Relaxed surfaces of Ru3As3Ge4 (Im-3m)

Miller indices refer to the conventional cell with roughly a = 8.6 Å. A slab's termination, or an adsorbate's site, needn't be the most stable one. Unless it was free, the lattice is the bulk crystal's, which may come from another functional.

A (211) slab (18 As, 24 Ge and 18 Ru atoms), relaxed in r2SCAN:
60
Lattice="7.508 0 0 0 12.2605 0 0 0 25.0379" pbc="T T F"
As 1.748 8.682 7.079
Ge 2.995 0.024 7.417
As 3.736 7.787 7.927
As 3.68 4.46 8.128
Ru 5.518 6.098 8.403
Ge 5.745 1.884 8.493
Ru 3.296 10.197 8.537
Ge 5.713 10.353 8.513
Ru 3.35 2.093 8.571
Ge 0.602 6.112 8.675
Ge 6.629 4.108 9.518
Ge 6.641 8.121 9.517
Ru 1.714 4.045 9.585
Ru 1.726 8.244 9.574
As 1.204 1.549 9.704
Ru 6.681 12.253 9.668
Ge 4.152 0.006 9.756
As 1.196 10.752 9.752
As 3.737 3.081 10.788
Ge 2.448 6.148 10.775
Ge 4.964 6.134 10.769
As 3.731 9.181 10.765
As 6.261 1.542 11.621
As 6.262 10.714 11.634
Ru 0.771 0.005 11.8
Ge 0.816 4.122 11.935
Ge 0.816 8.147 11.934
Ru 5.767 4.015 11.955
Ru 5.771 8.244 11.954
Ge 3.273 12.258 12.057
Ge 6.738 6.133 12.98
Ge 1.686 2.008 13.103
Ru 4.244 2.115 13.083
Ru 4.24 10.146 13.084
Ge 1.687 10.243 13.104
Ru 1.732 6.125 13.237
As 3.75 4.588 13.417
As 3.749 7.677 13.404
As 6.274 3.05 14.25
As 6.28 9.21 14.272
Ge 0.055 12.243 14.262
Ge 5.047 12.256 14.269
As 1.299 4.582 15.334
Ge 5.858 6.125 15.282
As 1.307 7.639 15.286
Ru 3.33 6.137 15.37
Ge 3.381 2.022 15.52
Ru 0.789 2.086 15.453
Ru 0.776 10.147 15.464
Ge 3.37 10.269 15.521
Ge 1.9 0.018 16.363
Ru 6.661 4.037 16.467
Ge 4.266 4.246 16.545
Ge 4.298 8.037 16.525
Ru 6.715 8.194 16.501
Ru 4.493 0.032 16.635
As 6.33 1.671 16.91
As 6.274 10.604 17.111
Ge 7.016 6.106 17.621
As 0.755 9.708 17.959

A (211) slab (18 As, 24 Ge and 18 Ru atoms), relaxed in r2SCAN with the first 20 atoms held:
60
Lattice="7.508 0 0 0 12.2605 0 0 0 24.1531" pbc="T T F"
As 3.754 3.065 10.749
Ge 2.473 6.13 10.749
Ge 5.035 6.13 10.749
As 3.754 9.195 10.749
As 6.257 1.533 11.634
As 6.257 10.728 11.634
Ru 0.771 0 11.839
Ge 0.824 4.111 11.915
Ge 0.824 8.15 11.915
Ge 3.327 0 11.957
Ru 5.776 4.009 11.974
Ru 5.776 8.251 11.974
Ge 1.678 2.019 13.123
Ru 4.235 2.121 13.064
Ge 6.684 6.13 13.081
Ru 4.235 10.139 13.064
Ge 1.678 10.241 13.123
Ru 1.732 6.13 13.199
As 3.754 4.598 13.404
As 3.754 7.663 13.404
Ge 7.176 0 7.135
As 1.758 3.556 7.056
As 1.758 8.704 7.056
Ge 2.319 0 7.573
As 3.743 4.452 7.929
As 3.743 7.808 7.929
Ge 5.722 1.869 8.248
Ge 5.722 10.391 8.248
Ru 5.58 6.13 8.399
Ru 3.279 2.066 8.534
Ru 3.279 10.195 8.534
Ge 0.52 6.13 8.773
Ru 1.725 4.043 9.549
Ge 6.612 4.03 9.472
Ru 1.725 8.218 9.549
Ge 6.612 8.231 9.472
Ge 4.196 0 9.627
Ru 6.715 0 9.691
As 1.212 1.553 9.822
As 1.212 10.708 9.822
Ge 0.036 0 14.28
Ge 5.028 0 14.259
As 6.264 3.062 14.254
As 6.264 9.198 14.254
As 1.261 4.612 15.312
As 1.261 7.649 15.312
Ru 3.31 6.13 15.36
Ge 5.864 6.13 15.426
Ge 3.334 1.992 15.471
Ru 0.762 2.107 15.457
Ru 0.762 10.153 15.457
Ge 3.334 10.268 15.471
Ge 1.836 0 16.369
Ru 6.62 4.021 16.42
Ru 6.62 8.24 16.42
Ge 4.231 4.198 16.505
Ge 4.231 8.062 16.505
Ru 4.516 0 16.649
As 6.301 1.671 16.925
As 6.301 10.59 16.925

A (110) slab (12 As, 16 Ge and 12 Ru atoms), relaxed in r2SCAN with the first 16 atoms held:
40
Lattice="7.508 0 0 -2.5027 7.0786 0 0 0 26.1936" pbc="T T F"
Ru 0.771 1.09 11.321
Ge 3.327 1.207 11.321
Ge 0.029 3.539 11.321
Ge 4.976 3.539 11.321
Ge 1.678 5.871 11.321
Ru 4.235 5.989 11.321
As 6.257 0.885 12.853
As -1.251 6.194 12.853
Ge 1.678 2.373 13.34
Ge 3.327 4.705 13.34
Ru 4.235 2.315 13.442
Ru 0.771 4.764 13.442
As 3.754 0 14.386
As -1.251 3.539 14.386
Ru 5.776 1.225 15.33
Ru -0.771 5.854 15.33
Ru 5.988 1.075 7.451
Ge 0.856 1.211 7.496
Ge 4.149 5.868 7.496
Ru -0.982 6.004 7.451
As 3.754 0 8.085
As -1.251 3.539 8.085
Ru 4.339 2.241 9.239
Ru 0.666 4.838 9.239
Ge 1.758 2.486 9.403
Ge 3.247 4.592 9.403
As 6.272 0.874 9.825
As -1.267 6.205 9.825
Ge 0.81 1.145 15.349
Ge 4.196 5.934 15.349
As 3.75 2.658 15.909
As 1.256 4.421 15.909
Ru 1.724 2.438 17.317
Ru 3.281 4.64 17.317
Ge 2.485 0.159 17.35
Ge -0.679 2.396 17.35
Ge 5.684 4.683 17.35
Ge 2.52 6.92 17.35
As 3.446 2.872 19.14
As 1.559 4.207 19.14

A (111) slab (30 As, 40 Ge and 30 Ru atoms), relaxed in r2SCAN:
100
Lattice="12.2605 0 0 6.1302 10.6179 0 0 0 26.8746" pbc="T T F"
Ge 0 0 7.594
Ru 2.15 1.241 8.037
Ru 10.111 1.241 8.037
Ru 6.13 8.136 8.037
Ge 12.26 4.921 8.217
Ge 10.392 8.158 8.217
Ge 14.129 8.158 8.217
As 4.892 0.87 8.25
As 7.369 0.87 8.25
As 3.199 3.802 8.25
As 9.061 3.802 8.25
As 4.438 5.947 8.25
As 7.823 5.947 8.25
Ge 12.26 2.361 8.738
Ge 8.175 9.437 8.738
Ge 16.346 9.437 8.738
Ru 10.213 5.897 9.054
Ru 14.308 5.897 9.054
Ru 12.26 9.443 9.054
Ge 12.26 7.079 9.895
Ge 6.13 3.539 10.176
Ge 1.977 1.141 10.438
Ge 10.284 1.141 10.438
Ge 6.13 8.335 10.438
Ru 6.13 1.099 10.49
Ru 4.017 4.76 10.49
Ru 8.244 4.76 10.49
As 10.723 4.388 10.947
As 13.798 4.388 10.947
As 9.162 7.092 10.947
As 15.359 7.092 10.947
As 10.7 9.755 10.947
As 13.821 9.755 10.947
Ge 4.026 2.324 11.342
Ge 8.235 2.324 11.342
Ge 6.13 5.97 11.342
Ru 12.26 2.427 11.373
Ru 8.232 9.405 11.373
Ru 16.289 9.405 11.373
Ge 0 0 12.148
Ge 12.26 7.079 12.347
Ge 6.13 1.209 13.028
Ru 12.26 4.597 12.971
Ge 4.112 4.704 13.028
Ge 8.148 4.704 13.028
Ru 10.112 8.319 12.971
Ru 14.409 8.319 12.971
As 3.034 0 13.437
As 9.226 0 13.437
As 1.517 2.628 13.437
As 10.743 2.628 13.437
As 4.613 7.99 13.437
As 7.647 7.99 13.437
Ge 10.243 5.914 13.847
Ge 14.278 5.914 13.847
Ge 12.26 9.409 13.847
Ru 3.981 2.299 13.904
Ru 8.279 2.299 13.904
Ru 6.13 6.021 13.904
Ge 6.13 3.539 14.528
Ge 0 0 14.727
Ru 2.101 1.213 15.502
Ru 10.159 1.213 15.502
Ge 12.26 4.648 15.532
Ru 6.13 8.191 15.502
Ge 10.156 8.294 15.532
Ge 14.365 8.294 15.532
As 4.569 0.862 15.927
As 7.691 0.862 15.927
As 3.032 3.526 15.927
As 9.229 3.526 15.927
As 4.592 6.23 15.927
As 7.668 6.23 15.927
Ge 12.26 2.283 16.436
Ru 10.147 5.858 16.385
Ru 14.374 5.858 16.385
Ge 8.107 9.477 16.436
Ru 12.26 9.519 16.385
Ge 16.414 9.477 16.436
Ge 12.26 7.079 16.698
Ge 6.13 3.539 16.979
Ru 6.13 1.175 17.821
Ru 4.083 4.721 17.821
Ru 8.178 4.721 17.821
Ge 2.045 1.181 18.136
Ge 10.216 1.181 18.136
Ge 6.13 8.257 18.136
As 10.568 4.671 18.624
As 13.953 4.671 18.624
As 9.329 6.816 18.624
As 15.192 6.816 18.624
As 11.022 9.748 18.624
As 13.499 9.748 18.624
Ge 4.261 2.46 18.657
Ge 7.999 2.46 18.657
Ge 6.13 5.697 18.657
Ru 12.26 2.482 18.838
Ru 8.28 9.377 18.838
Ru 16.241 9.377 18.838
Ge 0 0 19.281

A (332) slab (36 As, 48 Ge and 36 Ru atoms), relaxed in r2SCAN:
120
Lattice="12.2605 0 0 0 14.3767 0 0 0 26.1406" pbc="T T F"
Ge 4.494 12.824 7.291
Ge 7.766 12.824 7.291
As 1.693 10.417 7.803
As 10.568 10.417 7.803
Ge 6.13 4.848 8.045
Ru 6.13 -0.001 8.063
Ge 6.13 9.718 8.065
As 3.086 8.608 8.302
As 9.175 8.608 8.302
Ru 3.863 6.223 8.541
Ru 8.398 6.223 8.541
Ru 4.106 10.897 8.632
Ru 8.155 10.897 8.632
As 1.53 5.785 8.959
As 10.731 5.785 8.959
Ru 6.13 2.514 9.138
Ge 6.13 7.29 9.08
Ge 1.91 2.565 9.214
Ge 10.351 2.565 9.214
Ge 6.13 12.231 9.312
Ge 4.126 3.964 9.582
Ge 8.134 3.964 9.582
As 4.496 0.679 9.745
As 7.764 0.679 9.745
Ge 0 13.728 9.705
Ru 0 3.989 9.818
Ge 0 8.824 10.114
As 2.99 12.469 10.208
As 9.271 12.469 10.208
Ru 2.144 10.035 10.287
Ru 10.116 10.035 10.287
Ru 2.063 0.439 10.381
Ru 10.198 0.439 10.381
As 4.596 9.794 10.807
As 7.664 9.794 10.807
Ru 0 6.471 10.867
Ge 4.094 6.535 10.928
Ge 8.166 6.535 10.928
Ge 0 11.372 10.855
Ge 0 1.767 11.014
Ge 6.13 3.069 11.516
Ge 2.071 7.852 11.591
Ru 6.13 7.923 11.58
Ge 10.189 7.852 11.591
As 1.543 4.6 11.683
As 10.717 4.6 11.683
Ge 6.13 12.677 11.698
Ru 3.986 13.985 12.039
Ru 8.275 13.985 12.039
As 3.056 1.972 12.125
As 9.204 1.972 12.125
Ru 4.007 4.316 12.19
Ru 8.253 4.316 12.19
As 1.525 13.725 12.59
As 10.736 13.725 12.59
Ge 6.13 0.833 12.723
Ge 6.13 5.636 12.662
Ru 6.13 10.345 12.755
Ge 2.024 10.443 12.788
Ge 10.236 10.443 12.788
Ge 0 7.008 13.418
Ge 4.106 11.776 13.352
Ge 8.155 11.776 13.352
Ru 0 11.874 13.385
Ge 0 2.205 13.479
As 4.606 8.494 13.551
As 7.655 8.494 13.551
Ru 2.123 3.526 13.951
Ru 10.138 3.526 13.951
As 3.074 5.87 14.015
As 9.186 5.87 14.015
Ru 2.144 8.233 14.102
Ru 10.116 8.233 14.102
Ge 0 9.541 14.442
As 4.587 3.242 14.457
As 7.674 3.242 14.457
Ge 4.059 14.367 14.55
Ge 8.201 14.367 14.55
Ge 0 4.773 14.625
Ru 0 14.295 14.561
Ge 6.13 6.075 15.127
Ge 2.036 1.307 15.212
Ge 10.225 1.307 15.212
Ru 6.13 1.371 15.274
Ge 6.13 10.847 15.285
As 1.534 12.425 15.334
As 10.726 12.425 15.334
Ru 4.068 7.403 15.759
Ru 8.193 7.403 15.759
As 3.14 9.75 15.933
As 9.12 9.75 15.933
Ru 3.986 12.183 15.854
Ru 8.274 12.183 15.854
Ge 6.13 13.395 16.027
Ru 6.13 3.852 16.323
As 1.634 7.162 16.396
As 10.626 7.162 16.396
Ge 6.13 8.49 16.436
Ge 2.004 3.878 16.558
Ge 10.257 3.878 16.558
Ge 0 9.988 16.829
Ge 4.221 5.277 16.927
Ge 8.04 5.277 16.927
Ru 0 5.328 17.003
Ge 0 0.552 17.06
As 4.6 2.057 17.181
As 7.66 2.057 17.181
Ru 2.024 11.321 17.508
Ru 10.236 11.321 17.508
Ru 2.268 1.619 17.6
Ru 9.993 1.619 17.6
As 3.044 13.611 17.838
As 9.216 13.611 17.838
Ge 0 2.994 18.095
Ru 0 7.843 18.078
Ge 0 12.501 18.076
As 4.437 11.802 18.337
As 7.823 11.802 18.337
Ge 1.636 9.394 18.849
Ge 10.625 9.394 18.849
